Relaxed crystal structures

KFeSn3O8 (Cm), relaxed in r2SCAN+U:
{"group": "Cm", "cell": {"a": 14.692, "b": 3.17, "c": 10.31, "beta": 134.2}, "sites": [["K", "2a", 0, 0, 0], ["Fe", "2a", 0.1414, 0, 0.8213], ["Sn", "2a", 0.3342, 0, 0.5004], ["Sn", "2a", 0.656, 0, 0.5253], ["Sn", "2a", 0.8387, 0, 0.1773], ["O", "2a", 0.0338, 0, 0.3756], ["O", "2a", 0.2895, 0, 0.6549], ["O", "2a", 0.3359, 0, 0.306], ["O", "2a", 0.339, 0, 0.0478], ["O", "2a", 0.6471, 0, 0.9607], ["O", "2a", 0.6487, 0, 0.71], ["O", "2a", 0.6997, 0, 0.368], ["O", "2a", 0.9535, 0, 0.6414]]}

Li2NiFe2O5 (C2/m), relaxed in r2SCAN+U:
{"group": "C2/m", "cell": {"a": 5.125, "b": 14.696, "c": 5.14, "beta": 109.94}, "sites": [["Ni", "2a", 0, 0, 0], ["Ni", "2d", 0, 0.5, 0.5], ["Fe", "4g", 0, 0.1981, 0], ["Fe", "4g", 0, 0.3997, 0], ["Li", "4h", 0, 0.0994, 0.5], ["Li", "4h", 0, 0.2975, 0.5], ["O", "4i", 0.2659, 0, 0.7586], ["O", "8j", 0.2525, 0.2, 0.7709], ["O", "8j", 0.2477, 0.3997, 0.7618]]}

LiNiFe3O6 (C2), relaxed in r2SCAN+U:
{"group": "C2", "cell": {"a": 5.148, "b": 8.899, "c": 5.107, "beta": 109.51}, "sites": [["Fe", "2a", 0, 0, 0], ["Fe", "2a", 0, 0.3348, 0], ["Fe", "2a", 0, 0.6737, 0], ["Ni", "2b", 0, 0.5037, 0.5], ["Li", "2b", 0, 0.1644, 0.5], ["O", "4c", 0.2694, 0.0088, 0.7676], ["O", "4c", 0.2448, 0.3393, 0.7743], ["O", "4c", 0.2601, 0.6608, 0.7719]]}

Li2MnFeO4 (P-1), relaxed in r2SCAN+U:
{"group": "P-1", "cell": {"a": 5.13, "b": 5.133, "c": 5.835, "alpha": 92.26, "beta": 92, "gamma": 110.6}, "sites": [["Li", "2i", 0.0051, 0.2371, 0.1266], ["Li", "2i", 0.4869, 0.2563, 0.3772], ["Mn", "2i", 0.499, 0.7483, 0.1265], ["Fe", "2i", 0.0063, 0.7441, 0.3774], ["O", "2i", 0.2266, 0.4968, 0.3857], ["O", "2i", 0.2387, 0.0196, 0.6327], ["O", "2i", 0.2593, 0.9648, 0.1365], ["O", "2i", 0.2733, 0.4834, 0.882]]}

Li2NiFe2O5 (C2/c), relaxed in r2SCAN+U:
{"group": "C2/c", "cell": {"a": 5.135, "b": 14.465, "c": 5.18, "beta": 111.63}, "sites": [["Fe", "4e", 0, 0.0472, 0.25], ["Ni", "4e", 0, 0.2522, 0.25], ["Li", "4e", 0, 0.4488, 0.25], ["Fe", "4e", 0, 0.6503, 0.25], ["Li", "4e", 0, 0.8492, 0.25], ["O", "4c", 0.25, 0.25, 0], ["O", "8f", 0.2364, 0.0498, 0.0143], ["O", "8f", 0.2596, 0.851, 0.982]]}

Li2NiFe2O5 (Cmcm), relaxed in r2SCAN+U:
{"group": "Cmcm", "cell": {"a": 4.107, "b": 21.377, "c": 4.065}, "sites": [["Ni", "4c", 0, 0.7503, 0.25], ["Fe", "4c", 0, 0.9497, 0.25], ["Fe", "4c", 0, 0.3496, 0.25], ["Li", "4c", 0, 0.152, 0.25], ["Li", "4c", 0, 0.5534, 0.25], ["O", "4c", 0, 0.8533, 0.25], ["O", "4c", 0, 0.0436, 0.25], ["O", "4c", 0, 0.2547, 0.25], ["O", "4c", 0, 0.443, 0.25], ["O", "4c", 0, 0.654, 0.25]]}
